Relaxed point defects in SAs2Te2 (R-3m)

Each is one defect in a periodic cell, named by the atoms that it adds and removes. Nearby atoms may have rearranged, and its site needn't be the most stable one. Unless it was free, the lattice is the bulk crystal's, which may come from another functional.

Ge in place of one As atom (As19GeS10Te20, charge +1), loosely relaxed in r2SCAN+rVV10:
50
Lattice="-9.7588 3.3805 0 -3.9035 -4.5074 -9.7132 -5.8553 -5.6342 9.7132" pbc="T T T"
As -11.742 -2.278 -8.152
As -7.811 -2.254 -8.158
Te -13.686 -3.387 -6.52
Te -9.786 -3.389 -6.535
Te -5.877 -3.377 -6.536
Te -11.717 0.004 -6.535
Te -13.637 -1.124 -3.175
Te -15.597 -4.519 -3.139
Te -11.692 -4.51 -3.132
Te -7.781 -4.5 -3.144
Te -9.74 -1.118 -3.148
Te -5.827 -1.123 -3.15
As -13.653 -5.698 -1.573
As -7.837 -2.229 -1.56
As -9.703 1.141 -1.562
As -17.526 -5.616 -1.479
As -9.729 -5.618 -1.528
As -5.781 -5.605 -1.506
As -11.726 -2.259 -1.481
As -3.871 -2.268 -1.529
As -5.835 1.106 -1.488
S -9.76 -10.12 0.028
S -11.692 -6.793 0.029
S -7.797 -6.793 0.032
S -15.653 -6.744 0.016
S -9.77 -3.354 0.01
S -5.687 -3.437 -0.001
S -13.652 -3.226 0.013
S -7.815 0.017 0.019
S -3.891 -0.021 0.039
S -11.845 -0.064 0.052
Ge -13.673 -1.114 1.434
As -9.785 -7.914 1.514
As -15.675 -4.51 1.572
As -11.718 -4.514 1.567
As -7.835 -4.53 1.581
As -9.766 -1.166 1.584
As -5.853 -1.102 1.571
As -2.004 -1.119 1.589
Te -5.854 -5.609 3.14
Te -11.761 -2.247 3.147
Te -13.682 -5.636 3.177
Te -9.782 -5.626 3.16
Te -7.823 -2.258 3.181
Te -3.936 -2.275 3.157
Te -7.749 -6.737 6.546
Te -13.628 -3.399 6.593
Te -9.745 -3.399 6.57
Te -5.836 -3.367 6.58
As -7.755 -4.505 8.203

Ge in place of one As atom (As37GeS19Te38, charge -1), relaxed in r2SCAN+rVV10:
95
Lattice="-3.9035 -9.0147 9.7132 -9.7588 -1.1268 -9.7132 5.8553 -7.8879 -9.7132" pbc="T T T"
Te -5.842 -12.397 -12.881
Te -3.894 -9.016 -12.884
Te 0.011 -9.011 -12.88
Te -5.849 -5.635 -12.879
As -1.937 -10.132 -11.253
As -3.887 -6.755 -11.256
As -3.892 -13.5 -11.232
As -5.84 -10.139 -11.248
As -7.781 -6.769 -11.231
As 0 -6.765 -11.23
S -5.845 -14.666 -9.706
S -7.798 -11.268 -9.699
S -3.909 -11.289 -9.722
S 0.004 -11.269 -9.697
S -5.878 -7.88 -9.714
S -1.923 -7.876 -9.723
S 1.965 -7.875 -9.707
S -7.82 -4.507 -9.705
S -3.896 -4.511 -9.698
S -9.754 -1.127 -9.711
As -7.808 -15.783 -8.155
As -3.905 -15.773 -8.156
Ge -3.906 -9.024 -8.209
As 3.903 -9.022 -8.154
As -9.749 -5.647 -8.155
As 1.943 -5.647 -8.159
As -7.808 -2.263 -8.156
As -5.863 -12.378 -8.118
As -1.943 -12.377 -8.115
As -7.786 -9.039 -8.12
As -0.017 -9.041 -8.118
As -5.833 -5.651 -8.116
As -1.979 -5.647 -8.119
Te -5.853 -16.908 -6.524
Te -7.813 -13.536 -6.517
Te -3.901 -13.519 -6.507
Te 0.007 -13.535 -6.519
Te -5.884 -10.161 -6.489
Te -1.923 -10.158 -6.492
Te -9.765 -10.146 -6.521
Te 1.968 -10.145 -6.516
Te -7.799 -6.77 -6.508
Te -0.004 -6.767 -6.51
Te 3.906 -6.765 -6.523
Te -3.899 -6.731 -6.492
Te -9.759 -3.382 -6.522
Te -5.86 -3.372 -6.515
Te -1.947 -3.372 -6.521
Te -5.844 -14.65 -3.169
Te -1.939 -14.645 -3.179
Te 1.964 -14.647 -3.176
Te -11.706 -11.274 -3.175
Te -7.804 -11.278 -3.17
Te -3.895 -11.269 -3.178
Te 0.02 -11.263 -3.172
Te -9.752 -7.89 -3.177
Te -5.849 -7.885 -3.178
Te -1.943 -7.888 -3.178
Te 1.963 -7.885 -3.17
Te -7.802 -4.504 -3.168
Te -3.902 -4.499 -3.171
Te 0.008 -4.502 -3.178
Te -1.947 -1.122 -3.177
As 0.003 -15.774 -1.544
As -9.752 -12.39 -1.541
As -5.844 -12.39 -1.539
As -1.943 -12.401 -1.546
As 1.962 -12.392 -1.543
As -11.698 -8.998 -1.542
As -7.805 -9 -1.544
As -3.893 -9.009 -1.543
As 0.015 -9.005 -1.544
As -5.847 -5.627 -1.54
As -1.928 -5.626 -1.546
As 0.02 -2.256 -1.542
As -3.886 -2.249 -1.539
S -3.884 -13.518 0.004
S 0.004 -13.524 0.008
S -9.755 -10.14 0.01
S -5.85 -10.147 0.007
S -1.945 -10.138 0.005
S -7.803 -6.775 0.006
S -3.904 -6.762 0.005
S -0.004 -6.754 0.007
S -1.948 -3.385 0.011
As -7.811 -11.273 1.561
As -3.907 -11.278 1.559
As -0.003 -11.278 1.561
As -5.855 -7.892 1.559
As -1.948 -7.902 1.561
As -3.899 -4.516 1.56
Te -1.95 -12.398 3.192
Te -7.805 -9.018 3.194
Te -3.903 -9.019 3.191
Te -1.95 -5.64 3.193

Ge in place of one As atom (As37GeS19Te38, atomic moments summing to 0.7 μB), relaxed in r2SCAN+rVV10:
95
Lattice="-3.9035 -9.0147 9.7132 -9.7588 -1.1268 -9.7132 5.8553 -7.8879 -9.7132" pbc="T T T"
Te -5.858 -12.392 -12.888
Te -3.898 -9.011 -12.901
Te 0.005 -9.009 -12.888
Te -5.861 -5.63 -12.89
As -3.905 -13.507 -11.257
As -1.953 -10.132 -11.258
As -7.8 -6.756 -11.262
As -3.901 -6.766 -11.257
As -0.006 -6.754 -11.256
As -5.832 -10.126 -11.249
S -5.863 -14.644 -9.702
S -7.81 -11.266 -9.702
S -0.004 -11.265 -9.7
S -3.918 -11.205 -9.723
S -5.803 -7.918 -9.724
S -2.004 -7.912 -9.72
S 1.947 -7.886 -9.705
S 5.846 -7.884 -9.704
S -7.814 -4.502 -9.702
S -3.913 -4.505 -9.7
As -7.822 -15.782 -8.153
As -3.922 -15.771 -8.151
Ge -3.915 -9.012 -8.224
As 3.893 -9.016 -8.152
As -9.763 -5.642 -8.152
As 1.931 -5.64 -8.15
As -7.824 -2.255 -8.155
As -5.883 -12.387 -8.127
As -1.949 -12.387 -8.123
As -7.82 -9.042 -8.129
As -0.013 -9.04 -8.119
As -5.852 -5.626 -8.128
As -1.982 -5.626 -8.126
Te -5.867 -16.903 -6.519
Te -7.821 -13.525 -6.52
Te -3.912 -13.516 -6.513
Te -0.009 -13.525 -6.522
Te -9.772 -10.146 -6.523
Te -5.876 -10.147 -6.524
Te -1.952 -10.147 -6.516
Te 1.953 -10.145 -6.518
Te -7.813 -6.767 -6.518
Te -0.017 -6.761 -6.51
Te 3.891 -6.756 -6.518
Te -3.91 -6.746 -6.524
Te -9.771 -3.38 -6.521
Te -5.868 -3.376 -6.519
Te -1.957 -3.37 -6.521
Te -5.855 -14.643 -3.178
Te -1.961 -14.647 -3.172
Te 1.947 -14.645 -3.169
Te -11.72 -11.258 -3.169
Te -7.812 -11.263 -3.174
Te -3.906 -11.268 -3.175
Te -0.003 -11.264 -3.173
Te -9.762 -7.879 -3.164
Te -5.86 -7.884 -3.175
Te -1.953 -7.886 -3.174
Te 1.954 -7.887 -3.176
Te -7.813 -4.506 -3.179
Te -3.906 -4.504 -3.169
Te 0.006 -4.504 -3.167
Te -1.952 -1.12 -3.169
As -0.012 -15.77 -1.536
As -9.764 -12.386 -1.544
As -5.859 -12.393 -1.544
As -1.958 -12.39 -1.542
As 1.953 -12.384 -1.542
As -11.715 -8.996 -1.537
As -7.808 -9.001 -1.536
As -3.904 -9.008 -1.548
As 0.007 -9.004 -1.546
As -5.86 -5.626 -1.543
As -1.945 -5.631 -1.54
As -3.902 -2.246 -1.538
As 0.004 -2.245 -1.536
S -3.91 -13.519 0.007
S -0.009 -13.522 0.014
S -9.765 -10.137 0.014
S -5.862 -10.14 0.01
S -1.956 -10.141 0.007
S -7.814 -6.758 0.008
S -3.909 -6.76 0.008
S -0.008 -6.761 0.01
S -1.957 -3.38 0.016
As -7.824 -11.268 1.553
As -3.916 -11.269 1.554
As -0.016 -11.278 1.55
As -5.872 -7.895 1.554
As -1.965 -7.891 1.553
As -3.907 -4.515 1.554
Te -1.963 -12.395 3.19
Te -7.819 -9.012 3.19
Te -3.914 -9.012 3.188
Te -1.959 -5.639 3.192
